Relaxed structures from a DFT study of the reaction Si-CH3 + HCl → Si-Cl + CH4 of one molecule with one Si-CH3 bond in organosilicate glass (SiCOH) with one methyl group to three Si (modelled as Si30C10O55H30)

They can include metastable forms, forms that only their symmetry keeps from distorting, and reference structures, such as a clean host or a free molecule. Many lattices were held, and may come from another functional. Learned potentials proposed many of the starting structures, and made any amorphous part.

A cell of the film with the gas or its products, at a minimum along the reaction's path (10 C, 1 Cl, 31 H, 55 O and 30 Si atoms), relaxed in r2SCAN+rVV10:
127
Lattice="12.0529 -0.1665 0.149 -0.1665 11.8521 0.194 0.1479 0.1981 12.4905" pbc="T T T"
O 10.411 0.072 0.232
O 3.829 9.119 0.546
H 2.937 3.947 0.572
C 8.343 9.471 0.566
H 9.42 9.637 0.625
O 4.254 1.152 0.673
Si 8.758 5.378 0.734
Si 2.673 1.531 0.77
H 7.85 10.33 1.025
O 6.692 2.068 1.147
O 5.697 7.332 1.118
H 1.336 3.538 1.221
H 10.25 7.272 1.198
H 8.093 8.591 1.161
C 2.401 3.281 1.257
O 9.351 2.138 1.431
H 2.844 6.332 1.628
Si 10.141 0.752 1.673
Si 5.485 1.145 1.695
O 7.954 4.323 1.679
Si 4.442 8.18 1.731
O 1.938 0.502 1.822
C 9.718 6.522 1.79
Si 7.939 2.744 1.936
O 5.873 11.491 2.132
H 2.769 3.471 2.27
H 10.46 5.929 2.335
C 3.177 7.031 2.401
O 11.516 1.051 2.477
H 9.096 7.037 2.528
O 9.033 11.602 2.699
H 2.304 7.579 2.77
Si 0.758 0.433 2.932
O 5.026 9.118 2.927
O 4.946 1.714 3.127
H 11.659 7.728 3.145
H 3.588 6.448 3.231
Si 5.736 10.471 3.396
O 7.784 2.424 3.5
O 0.141 10.762 3.452
O 7.228 10.164 3.962
Si 8.616 10.982 4.131
C 11.656 7.883 4.226
O 1.245 1.139 4.298
H 0.568 7.727 4.477
O 4.881 11.254 4.55
Si 4.958 1.017 4.6
Si 11.37 9.641 4.643
O 9.771 9.983 4.613
H 10.874 7.25 4.657
O 8.597 0.372 4.972
Si 7.794 1.786 4.972
O 3.649 1.462 5.391
O 6.26 1.525 5.424
H 6.336 7.784 5.466
H 1.714 3.917 5.623
Cl 2.942 8.291 5.608
Si 2.049 1.477 5.667
O 8.521 2.853 5.916
H 7.098 6.264 5.973
H 5.331 6.428 5.996
C 6.272 6.954 6.177
O 11.852 9.962 6.157
C 1.492 3.097 6.315
H 0.41 3.078 6.486
H 3.101 9.143 6.583
O 1.801 0.326 6.781
H 12.009 6.681 7.025
H 1.978 3.311 7.272
Si 8.955 3.235 7.413
O 9.76 4.635 7.393
H 0.783 5.464 7.608
Si 11.364 10.095 7.684
C 0.084 6.282 7.803
Si 6.383 7.548 7.909
O 3.248 10.28 7.95
O 10.55 11.473 7.896
O 9.906 2.057 8.008
O 7.807 8.313 8.132
O 10.418 8.854 8.066
O 5.208 8.623 8.249
Si 1.957 11.237 8.228
O 8.144 0.066 8.272
O 7.621 3.343 8.317
H 3.716 4.62 8.344
Si 9.681 0.533 8.511
H 0.542 6.954 8.536
O 0.655 10.286 8.456
Si 10.535 5.474 8.574
O 6.264 6.289 8.938
Si 9.207 8.212 8.926
Si 4.523 9.907 8.919
O 5.484 11.205 8.924
H 3.165 6.14 9.06
O 9.574 6.656 9.142
C 3.648 5.182 9.281
O 2.468 0.248 9.363
Si 6.802 11.841 9.601
O 10.741 4.439 9.802
Si 7.218 3.006 9.854
O 6.682 1.483 9.957
H 3.005 4.619 9.966
Si 5.334 5.434 9.964
O 9.887 0.463 10.117
O 6.044 4.006 10.285
O 9.091 9.019 10.324
O 3.99 9.562 10.395
H 1.352 7.99 10.646
O 0.255 0.321 10.668
O 8.544 3.194 10.77
O 7.261 10.908 10.826
Si 1.846 0.227 10.864
Si 10.051 3.725 11.068
O 6.689 8.412 11.238
Si 10.945 0.859 11.267
Si 7.898 9.508 11.334
O 11.022 2.469 11.407
O 5.265 6.227 11.394
H 2.562 6.99 11.478
C 1.971 7.909 11.546
O 2.282 1.502 11.742
Si 3.046 9.394 11.707
O 2.107 10.722 11.815
Si 6.396 7.106 12.149
O 9.967 4.78 12.282
O 7.79 6.303 12.296
H 1.295 7.819 12.404

A cell of the film with the gas or its products, at a minimum along the reaction's path (10 C, 1 Cl, 31 H, 55 O and 30 Si atoms), relaxed in r2SCAN+rVV10:
127
Lattice="12.0529 -0.1665 0.149 -0.1665 11.8521 0.194 0.1479 0.1981 12.4905" pbc="T T T"
O 10.36 0.148 0.331
C 8.325 9.534 0.425
H 9.406 9.682 0.395
H 2.802 4.047 0.561
O 3.642 9.198 0.621
O 4.117 1.258 0.761
Si 2.533 1.632 0.788
Si 8.626 5.445 0.836
H 7.888 10.399 0.928
H 8.115 8.659 1.043
H 10.179 7.303 1.137
C 2.249 3.39 1.241
H 1.186 3.647 1.179
O 5.536 7.421 1.169
O 6.545 2.163 1.27
O 9.203 2.192 1.481
H 2.692 6.378 1.713
O 1.765 0.622 1.831
Si 10.019 0.828 1.754
Si 5.34 1.222 1.793
O 7.853 4.394 1.814
C 9.632 6.631 1.805
Si 4.272 8.252 1.786
Si 7.817 2.809 2.043
O 5.722 11.559 2.193
H 2.595 3.592 2.26
H 10.364 6.054 2.38
C 3.028 7.091 2.472
H 9.054 7.231 2.511
O 11.358 1.164 2.603
O 8.904 11.647 2.731
H 2.154 7.636 2.839
Si 0.629 0.537 2.981
O 4.837 9.19 2.99
O 4.811 1.759 3.241
H 11.715 7.773 3.231
H 3.451 6.523 3.307
Si 5.605 10.516 3.443
O 0.017 10.857 3.467
O 7.708 2.451 3.603
O 7.107 10.155 3.941
H 7.651 5.839 4.054
Si 8.489 10.971 4.136
O 1.176 1.205 4.341
C 11.709 7.976 4.304
H 0.656 7.936 4.55
O 9.65 9.949 4.567
O 4.803 11.29 4.636
Si 4.859 1.048 4.707
H 9.285 5.444 4.652
Si 11.265 9.718 4.654
H 11.003 7.286 4.775
C 8.357 5.973 4.875
O 8.462 0.326 5.016
H 8.548 7.04 5.016
Si 7.71 1.769 5.058
O 3.552 1.459 5.522
O 6.17 1.558 5.517
Si 1.943 1.516 5.739
H 1.701 3.967 5.7
H 7.924 5.567 5.787
O 8.497 2.771 6.023
Cl 5.484 7.097 6.122
O 11.684 10.119 6.167
C 1.411 3.153 6.371
H 0.322 3.175 6.486
O 1.614 0.371 6.835
H 11.875 6.679 7.046
H 1.856 3.339 7.354
Si 8.862 3.233 7.514
O 9.696 4.612 7.478
H 0.68 5.534 7.726
Si 11.178 10.149 7.693
O 7.646 8.19 7.887
O 10.234 8.866 7.947
C 12.011 6.178 8.009
Si 6.128 7.64 7.97
O 3.059 10.301 8.004
O 10.335 11.487 7.996
O 9.774 2.084 8.214
Si 1.775 11.252 8.262
O 7.952 0.141 8.356
O 7.488 3.404 8.351
H 3.495 4.732 8.413
O 5.158 8.813 8.452
O 0.457 10.312 8.48
Si 9.497 0.547 8.647
Si 10.415 5.524 8.633
H 0.383 7.075 8.556
Si 9.003 8.229 8.779
O 6.045 6.368 8.959
Si 4.325 10.068 8.993
O 5.231 11.411 8.953
O 9.409 6.708 9.124
H 2.945 6.224 9.188
O 2.294 0.271 9.397
C 3.442 5.265 9.369
Si 6.746 0.098 9.459
Si 7.068 3.103 9.891
O 10.622 4.563 9.917
O 6.536 1.587 10.047
Si 5.14 5.508 10.017
H 2.821 4.676 10.052
O 8.784 9.128 10.103
O 9.691 0.433 10.256
O 5.873 4.09 10.29
O 3.836 9.727 10.488
H 1.235 8.06 10.659
O 12.158 0.265 10.836
O 8.379 3.33 10.815
O 6.974 10.948 10.846
Si 1.69 0.3 10.899
Si 9.894 3.813 11.139
Si 10.791 0.916 11.339
O 6.549 8.428 11.273
Si 7.712 9.568 11.26
O 10.83 2.527 11.441
O 5.117 6.279 11.456
H 2.441 7.083 11.523
C 1.832 7.991 11.574
O 2.181 1.576 11.751
Si 2.874 9.496 11.773
O 1.905 10.801 11.891
Si 6.248 7.155 12.219
O 9.821 4.831 12.383
O 7.63 6.338 12.406
H 1.137 7.888 12.415

A cell of the film after the reaction, with the volatile product taken out (9 C, 1 Cl, 27 H, 55 O and 30 Si atoms), relaxed in r2SCAN+rVV10:
122
Lattice="12.0529 -0.1665 0.149 -0.1665 11.8521 0.194 0.1479 0.1981 12.4905" pbc="T T T"
O 10.281 0.136 0.286
H 2.811 4.028 0.604
O 3.693 9.193 0.574
C 8.225 9.527 0.574
H 9.299 9.717 0.618
O 4.111 1.223 0.73
Si 2.533 1.612 0.796
Si 8.619 5.436 0.811
H 7.721 10.368 1.053
O 6.536 2.149 1.214
H 1.201 3.625 1.234
O 5.559 7.412 1.154
H 8.006 8.633 1.162
C 2.263 3.364 1.282
H 10.12 7.329 1.264
O 9.196 2.197 1.47
Si 9.998 0.82 1.722
H 2.694 6.396 1.71
O 1.778 0.588 1.837
Si 5.338 1.212 1.757
O 7.818 4.387 1.767
Si 4.299 8.256 1.762
C 9.586 6.583 1.86
Si 7.794 2.804 2.002
O 5.736 11.559 2.18
H 2.621 3.55 2.3
H 10.327 5.99 2.406
O 11.364 1.136 2.534
C 3.037 7.119 2.457
H 8.966 7.102 2.598
O 8.897 11.659 2.74
H 2.169 7.68 2.815
Si 0.618 0.52 2.966
O 4.869 9.191 2.966
O 4.8 1.766 3.196
H 11.635 7.776 3.216
H 3.454 6.562 3.303
Si 5.605 10.529 3.438
O 0.008 10.846 3.486
O 7.656 2.456 3.561
O 7.098 10.202 3.981
Si 8.483 11.019 4.163
O 1.127 1.22 4.324
C 11.618 7.962 4.292
H 0.544 7.863 4.554
O 9.643 10.011 4.624
O 4.76 11.302 4.602
Si 4.827 1.062 4.665
H 10.87 7.298 4.738
Si 11.248 9.715 4.675
O 8.462 0.394 5.022
Si 7.667 1.814 5.031
O 3.518 1.491 5.465
O 6.132 1.567 5.486
Si 1.913 1.543 5.709
H 1.646 3.991 5.652
O 8.409 2.869 5.976
Cl 6.003 7 6.074
O 11.712 10.052 6.19
C 1.38 3.18 6.337
H 0.294 3.191 6.476
O 1.61 0.406 6.822
H 11.863 6.713 7.072
H 1.844 3.38 7.309
O 9.625 4.683 7.443
Si 8.822 3.283 7.469
H 0.638 5.513 7.689
Si 11.214 10.165 7.716
O 10.382 11.527 7.94
C 11.991 6.168 8.011
Si 6.217 7.632 7.994
O 3.085 10.362 7.974
O 9.773 2.118 8.091
O 7.655 8.354 8.132
O 10.268 8.908 8.06
O 7.992 0.139 8.324
O 5.055 8.698 8.293
Si 1.802 11.302 8.253
O 7.483 3.399 8.365
H 3.545 4.721 8.388
O 0.494 10.356 8.498
Si 9.531 0.59 8.573
Si 10.384 5.532 8.624
H 0.387 7.023 8.585
Si 9.063 8.277 8.931
Si 4.343 9.993 8.931
O 5.329 11.275 8.945
O 6.101 6.352 8.97
H 2.995 6.216 9.16
O 9.419 6.724 9.169
C 3.486 5.254 9.343
O 2.308 0.332 9.383
Si 6.638 11.906 9.639
Si 7.069 3.064 9.898
O 10.576 4.518 9.869
O 6.523 1.546 10.006
H 2.858 4.667 10.021
Si 5.177 5.493 10.011
O 9.739 0.502 10.179
O 5.894 4.07 10.314
O 8.936 9.107 10.311
O 3.847 9.629 10.42
H 1.204 8.062 10.694
O 8.385 3.258 10.828
O 12.171 0.23 10.868
Si 1.711 0.31 10.89
O 7.09 10.963 10.86
Si 9.892 3.787 11.129
Si 10.802 0.919 11.317
O 6.571 8.45 11.259
O 10.867 2.531 11.448
O 5.134 6.287 11.438
Si 7.756 9.572 11.35
H 2.414 7.07 11.535
C 1.826 7.991 11.593
Si 2.908 9.474 11.736
O 2.161 1.587 11.762
O 1.98 10.808 11.843
Si 6.265 7.166 12.196
O 9.817 4.829 12.355
O 7.651 6.355 12.368
H 1.154 7.914 12.454

A cell of the film after the reaction, with the volatile product taken out (9 C, 1 Cl, 27 H, 55 O and 30 Si atoms), relaxed in r2SCAN+rVV10:
122
Lattice="12.0529 -0.1665 0.149 -0.1665 11.8521 0.194 0.1479 0.1981 12.4905" pbc="T T T"
O 10.299 0.134 0.296
H 2.786 4.032 0.588
O 3.678 9.188 0.572
C 8.236 9.53 0.559
H 9.314 9.694 0.593
O 4.106 1.239 0.736
Si 2.523 1.615 0.789
Si 8.62 5.439 0.818
H 7.757 10.389 1.033
O 6.53 2.163 1.221
H 1.173 3.62 1.206
H 10.129 7.329 1.249
O 5.551 7.415 1.162
H 7.999 8.65 1.161
C 2.238 3.367 1.264
O 9.19 2.193 1.464
Si 9.998 0.822 1.726
H 2.689 6.393 1.717
O 1.766 0.59 1.828
Si 5.332 1.225 1.763
O 7.829 4.391 1.783
Si 4.288 8.258 1.764
C 9.596 6.59 1.855
Si 7.795 2.807 2.008
O 5.73 11.571 2.181
H 2.585 3.56 2.284
H 10.337 5.998 2.402
O 11.358 1.149 2.546
C 3.031 7.118 2.462
H 8.982 7.119 2.591
O 8.897 11.659 2.741
H 2.162 7.676 2.821
Si 0.614 0.526 2.965
O 4.853 9.201 2.963
O 4.796 1.777 3.203
H 11.641 7.775 3.217
H 3.451 6.563 3.307
Si 5.596 10.536 3.435
O -0.002 10.853 3.481
O 7.664 2.45 3.565
O 7.089 10.203 3.974
Si 8.477 11.012 4.159
O 1.139 1.221 4.32
C 11.634 7.969 4.291
H 0.57 7.89 4.542
O 9.634 9.996 4.612
O 4.753 11.309 4.602
Si 4.826 1.068 4.67
Si 11.242 9.718 4.669
H 10.902 7.297 4.752
O 8.461 0.383 5.024
Si 7.672 1.806 5.035
O 3.522 1.501 5.477
O 6.135 1.564 5.49
Si 1.915 1.538 5.712
H 1.646 3.987 5.688
O 8.416 2.858 5.984
Cl 5.968 6.966 6.083
O 11.696 10.067 6.184
C 1.368 3.165 6.355
H 0.279 3.173 6.475
O 1.616 0.388 6.812
H 11.877 6.66 7.05
H 1.814 3.349 7.338
O 9.626 4.677 7.45
Si 8.818 3.279 7.478
H 0.657 5.511 7.746
Si 11.205 10.165 7.712
C 11.995 6.162 8.017
Si 6.21 7.618 7.993
O 10.26 8.905 8.048
O 3.081 10.342 7.971
O 10.378 11.527 7.954
O 9.761 2.115 8.115
O 7.655 8.33 8.102
Si 1.8 11.286 8.246
O 7.985 0.13 8.331
O 5.062 8.695 8.301
O 7.473 3.403 8.365
H 3.537 4.717 8.399
O 0.489 10.343 8.489
Si 9.522 0.584 8.588
Si 10.385 5.528 8.628
H 0.365 7.057 8.566
Si 9.055 8.27 8.916
Si 4.34 9.987 8.933
O 5.316 11.277 8.945
O 6.099 6.349 8.984
H 2.999 6.225 9.153
O 9.422 6.723 9.172
C 3.479 5.26 9.348
O 2.306 0.316 9.377
Si 6.626 11.904 9.641
Si 7.061 3.065 9.898
O 10.576 4.517 9.876
O 6.518 1.546 10.005
H 2.842 4.687 10.03
Si 5.169 5.491 10.021
O 9.727 0.49 10.194
O 5.881 4.064 10.319
O 8.912 9.112 10.288
O 3.841 9.622 10.421
H 1.199 8.049 10.686
O 8.377 3.262 10.827
O 12.166 0.235 10.856
Si 1.706 0.303 10.882
O 7.067 10.961 10.866
Si 9.886 3.786 11.132
Si 10.799 0.916 11.322
O 6.563 8.446 11.265
Si 7.745 9.571 11.344
O 5.128 6.282 11.45
O 10.857 2.528 11.451
H 2.4 7.06 11.544
C 1.814 7.983 11.59
Si 2.896 9.466 11.732
O 2.165 1.578 11.752
O 1.964 10.798 11.837
Si 6.258 7.164 12.205
O 9.811 4.829 12.357
O 7.645 6.354 12.381
H 1.136 7.916 12.448

A cell of the film with the gas or its products, at a minimum along the reaction's path (10 C, 1 Cl, 31 H, 55 O and 30 Si atoms), relaxed in r2SCAN+rVV10:
127
Lattice="11.9381 -0.1924 -0.2767 -0.1928 12.2302 -0.2485 -0.2786 -0.251 11.684" pbc="T T T"
C 9.152 9.781 -0.258
Si 3.579 7.725 -0.233
O 3.034 9.248 -0.128
O 5.843 3.177 0.005
O 1.316 11.205 -0.041
O 3.392 4.215 0.054
O 0.804 4.626 0.075
H 11.813 1.37 0.155
O 2.426 6.676 0.178
Si 7.456 10.28 0.222
Si 4.278 2.879 0.299
H 9.8 9.804 0.62
Si 2.219 5.141 0.691
O 10.365 5.163 0.665
O 4.855 7.48 0.71
O 7.762 4.807 0.77
O 7.459 11.701 1.043
H 1.441 2.082 1.054
O 6.832 9.17 1.234
C 0.571 1.458 1.267
Si 0.875 11.952 1.325
H 9.455 2.274 1.587
Si 9.136 4.72 1.632
H 11.643 7.707 1.597
O 11.592 10.885 1.684
Si 5.801 8.094 1.843
O 4.165 2.519 1.9
H 0.093 1.855 2.168
H 1.367 8.41 2.226
C 9.435 3.059 2.351
O 2.077 11.928 2.449
O 6.506 1.497 2.54
C 2.208 5.054 2.529
O 6.619 6.892 2.514
Si 6.883 -0.06 2.623
C 0.353 8.347 2.636
O 5.312 11.341 2.599
O 8.991 5.81 2.841
H 10.391 3.042 2.883
H 2.061 4.023 2.867
H 3.157 5.412 2.943
H 1.404 5.669 2.944
Si 11.677 9.801 2.898
O 4.864 8.776 2.978
Si 5.256 2.377 3.074
H 8.651 2.804 3.071
O 10.156 9.692 3.442
O 5.872 3.812 3.508
H 0.389 7.674 3.501
Si 7.779 6.584 3.581
Si 4.862 10.218 3.687
O 7.638 11.926 3.685
Si 2.101 11.466 4.011
O 8.328 7.95 4.223
H 9.722 0.485 4.26
O 3.402 10.533 4.261
O 0.755 10.621 4.308
O 4.598 1.711 4.394
Si 9.398 9.05 4.705
O 7.131 5.713 4.783
Cl 10.783 0.875 4.882
O 5.972 10.251 4.881
Si 6.265 4.373 4.975
H 10.214 5.295 5.139
Si 7.315 11.144 5.082
O 2.424 0.517 5.256
O 8.579 10.228 5.451
Si 3.726 1.359 5.714
O 7.194 3.254 5.744
O 10.486 8.41 5.688
O 4.882 4.679 5.777
C 10.155 5.593 6.191
O 0.718 7.171 6.417
O 7.259 -0.029 6.517
O 3.288 2.709 6.495
H 9.098 5.698 6.459
Si 11.061 7.152 6.52
O 4.633 0.448 6.702
Si 3.734 4.226 6.841
H 10.569 4.775 6.792
O 2.411 5.159 6.807
H 7.406 9.089 7.266
Si 7.408 3.132 7.355
Si 1.887 6.589 7.377
O 3.176 7.581 7.424
Si 6.048 0.458 7.485
O 6.391 1.983 7.912
O 8.888 2.822 7.932
O 6.996 4.596 7.904
O 10.955 7.568 8.097
O 5.601 6.752 8.237
H 8.49 10.106 8.224
O 4.398 4.375 8.323
C 7.624 9.442 8.277
H 2.208 9.763 8.297
Si 4.349 7.745 8.532
O 5.789 11.71 8.513
O 4.837 9.27 8.569
Si 5.748 5.211 8.716
H 1.193 11.125 8.77
O 1.226 6.49 8.871
H 7.91 8.558 8.858
Si 6.112 10.185 9.01
C 2.036 10.498 9.087
H 2.92 11.137 9.147
H 8.753 0.234 9.396
H 10.496 0.54 9.461
Si 9.165 2.617 9.548
Si -0.014 7.296 9.589
C 9.528 0.845 9.871
H 3.674 1.51 9.865
O 3.757 7.226 9.933
O 10.367 3.594 10.032
O 7.807 3.044 10.337
O 6.075 5.078 10.288
O 11.113 6.117 10.288
O 0.44 8.598 10.428
O 6.183 10.214 10.632
Si 1.572 9.751 10.702
H 9.318 10.192 10.677
H 9.513 0.624 10.943
C 3.478 1.239 10.909
H 2.42 0.983 10.996
Si 11.003 4.693 11.037
H 8.881 8.511 11.024
H 4.07 0.345 11.139
Si 6.736 3.899 11.195

A cell of the film with the gas or its products, at a minimum along the reaction's path (10 C, 1 Cl, 31 H, 55 O and 30 Si atoms), relaxed in r2SCAN+rVV10:
127
Lattice="11.9381 -0.1924 -0.2767 -0.1928 12.2302 -0.2485 -0.2786 -0.251 11.684" pbc="T T T"
O 5.879 3.08 -0.063
Si 3.466 7.702 -0.09
O 2.934 9.227 -0.033
H 9.323 0.456 0.052
O 3.457 4.254 0.053
O 0.82 4.507 0.074
O 2.278 6.634 0.118
C 8.984 9.625 0.052
O 1.268 11.204 0.128
Si 4.306 2.885 0.287
Si 7.293 10.236 0.418
H 0.418 1.773 0.497
H 10.146 1.975 0.513
O 10.412 5.027 0.727
Si 2.214 5.1 0.679
C 9.444 1.203 0.833
O 7.854 4.51 0.874
H 8.476 1.65 1.046
H 9.535 9.551 0.995
O 4.512 7.4 1.088
O 6.501 9.105 1.263
O 7.317 11.567 1.342
C 0.848 1.537 1.472
H 1.816 2.04 1.549
Si 0.924 11.977 1.509
H 9.827 0.72 1.732
Si 9.181 4.811 1.735
O 4.205 2.561 1.893
O 11.57 11.017 1.874
H -0.18 8.053 1.987
Si 5.574 8.081 2.069
H 0.197 1.96 2.243
H 1.441 8.611 2.439
C 2.207 5.068 2.518
O 2.118 11.826 2.638
O 6.469 1.49 2.683
O 8.944 6.107 2.676
O 6.473 6.905 2.678
C 0.411 8.496 2.796
Si 6.793 -0.07 2.887
H 2.055 4.054 2.9
H 3.156 5.444 2.916
H 1.402 5.7 2.905
O 5.201 11.381 2.93
Si 5.235 2.435 3.122
Cl 9.606 3.346 3.08
Si 11.651 9.915 3.074
O 4.788 8.802 3.286
O 5.841 3.88 3.533
Si 7.747 6.671 3.621
H 0.435 7.795 3.639
O 10.125 9.743 3.583
O 7.559 11.956 3.929
Si 4.8 10.238 4.012
Si 2.08 11.496 4.235
O 8.261 8.028 4.306
O 4.498 1.841 4.43
O 0.67 10.752 4.531
O 3.333 10.532 4.599
O 7.266 5.671 4.798
Si 9.367 9.078 4.834
Si 6.274 4.415 4.997
H 10.439 5.327 5.109
O 5.943 10.266 5.176
Si 7.303 11.163 5.314
O 2.415 0.609 5.396
O 8.578 10.237 5.636
Si 3.729 1.467 5.798
O 7.117 3.245 5.777
O 4.917 4.796 5.826
O 10.459 8.384 5.778
C 10.33 5.557 6.175
H 9.261 5.572 6.412
O 3.342 2.815 6.609
Si 11.109 7.158 6.603
O 0.793 7.299 6.562
O 4.686 0.55 6.731
H 10.782 4.733 6.737
O 7.301 -0.014 6.766
Si 3.795 4.339 6.924
O 2.456 5.253 6.913
Si 7.394 3.192 7.376
Si 1.94 6.671 7.522
H 7.409 9.194 7.47
Si 6.037 0.544 7.62
O 3.255 7.617 7.64
O 8.899 2.895 7.87
O 7.043 4.681 7.901
O 6.387 2.077 8.018
O 10.925 7.511 8.188
H 10.438 0.75 8.45
O 4.473 4.495 8.403
H 2.135 9.788 8.433
H 8.462 10.276 8.389
O 5.712 6.841 8.452
C 7.609 9.598 8.465
Si 4.424 7.791 8.75
O 5.675 11.82 8.66
Si 5.856 5.268 8.818
O 4.838 9.336 8.766
H 1.122 11.157 8.892
O 1.252 6.555 9.003
H 7.909 8.746 9.085
Si 6.073 10.317 9.172
C 1.958 10.527 9.219
H 2.846 11.157 9.285
H 9.065 0.146 9.373
C 9.897 0.858 9.396
Si 9.267 2.586 9.449
Si -0.037 7.304 9.7
H 3.592 1.491 9.884
O 10.392 3.619 9.99
H 10.564 0.585 10.214
O 3.896 7.242 10.167
O 7.916 2.878 10.329
O 6.276 5.004 10.358
O 11.129 6.102 10.41
O 0.334 8.641 10.528
Si 1.483 9.77 10.826
O 6.148 10.373 10.787
C 3.41 1.254 10.939
H 2.344 1.056 11.06
Si 11.034 4.635 11.066
H 9.278 10.03 11.074
H 3.966 0.339 11.173
Si 6.855 3.734 11.206
H 8.676 8.376 11.285

A cell of the film after the reaction, with the volatile product taken out (9 C, 1 Cl, 27 H, 55 O and 30 Si atoms), relaxed in r2SCAN+rVV10:
122
Lattice="11.9381 -0.1924 -0.2767 -0.1928 12.2302 -0.2485 -0.2786 -0.251 11.684" pbc="T T T"
C 9.153 9.794 -0.15
Si 3.598 7.745 -0.139
O 3.06 9.268 -0.005
O 1.324 11.209 0.074
O 5.843 3.233 0.173
O 3.375 4.217 0.151
O 0.797 4.662 0.192
O 2.439 6.692 0.242
H 0.223 1.663 0.309
Si 7.447 10.278 0.313
Si 4.279 2.903 0.44
H 9.786 9.816 0.739
Si 2.225 5.17 0.788
O 10.382 5.258 0.779
O 4.862 7.473 0.815
O 7.776 4.886 0.852
O 7.42 11.706 1.11
C 0.661 1.519 1.3
O 6.837 9.165 1.332
H 1.563 2.133 1.361
Si 0.89 12.003 1.415
H 11.731 7.816 1.605
Si 9.138 4.831 1.702
O 11.578 10.985 1.788
Si 5.801 8.1 1.949
H -0.044 1.905 2.042
O 4.142 2.575 2.045
H 1.432 8.547 2.292
Cl 9.457 2.953 2.415
O 2.083 11.961 2.549
O 6.47 1.502 2.603
C 2.233 5.117 2.626
O 6.62 6.901 2.631
Si 6.861 -0.05 2.7
C 0.409 8.448 2.674
O 5.287 11.345 2.68
H 2.056 4.099 2.989
H 3.2 5.451 3.021
H 1.456 5.767 3.039
O 8.992 5.829 2.962
Si 11.678 9.868 2.972
O 4.861 8.782 3.081
Si 5.263 2.398 3.188
H 0.44 7.751 3.52
O 10.163 9.694 3.514
O 5.904 3.822 3.622
Si 7.773 6.608 3.708
Si 4.856 10.231 3.783
O 7.609 11.941 3.754
Si 2.105 11.494 4.108
O 8.335 7.971 4.333
O 3.388 10.536 4.354
O 0.728 10.692 4.406
O 4.626 1.73 4.52
Si 9.406 9.083 4.792
O 7.142 5.73 4.908
O 5.968 10.273 4.974
Si 6.287 4.379 5.091
Si 7.315 11.177 5.15
H 10.202 5.31 5.275
O 2.439 0.539 5.357
O 8.587 10.267 5.525
Si 3.74 1.374 5.828
O 10.496 8.45 5.78
O 7.217 3.274 5.87
O 4.899 4.683 5.884
C 10.15 5.637 6.318
O 0.724 7.193 6.501
O 7.26 -0.004 6.597
O 3.293 2.723 6.604
H 9.096 5.752 6.591
Si 11.071 7.194 6.615
O 4.632 0.456 6.822
Si 3.739 4.24 6.939
H 10.564 4.832 6.938
O 2.42 5.178 6.888
H 7.463 9.12 7.347
Si 7.414 3.141 7.481
Si 1.894 6.608 7.457
O 3.183 7.599 7.508
Si 6.06 0.467 7.583
O 6.391 1.992 8.021
O 7.002 4.603 8.035
O 8.889 2.82 8.07
O 10.984 7.62 8.191
O 5.606 6.762 8.324
H 8.526 10.128 8.336
O 4.392 4.394 8.427
C 7.663 9.457 8.367
H 2.254 9.805 8.414
Si 4.362 7.769 8.608
O 4.866 9.287 8.609
O 5.826 11.72 8.614
Si 5.743 5.227 8.82
H 7.946 8.568 8.941
H 1.255 11.174 8.898
O 1.237 6.504 8.954
Si 6.138 10.187 9.089
C 2.088 10.532 9.212
H 2.98 11.158 9.284
H 10.472 0.555 9.604
H 8.726 0.255 9.668
Si 9.153 2.638 9.692
Si 0.012 7.327 9.677
H 3.746 1.484 10.02
O 3.776 7.281 10.021
C 9.534 0.882 10.063
O 10.338 3.64 10.17
O 6.049 5.105 10.398
O 11.127 6.153 10.374
O 7.781 3.07 10.455
O 0.482 8.617 10.521
O 6.181 10.175 10.711
Si 1.605 9.773 10.816
H 9.325 10.216 10.799
H 9.589 0.716 11.144
H 2.473 0.968 11.136
C 3.53 1.234 11.066
Si 11.01 4.743 11.141
H 8.896 8.527 11.124
H 4.128 0.353 11.328
Si 6.721 3.937 11.307
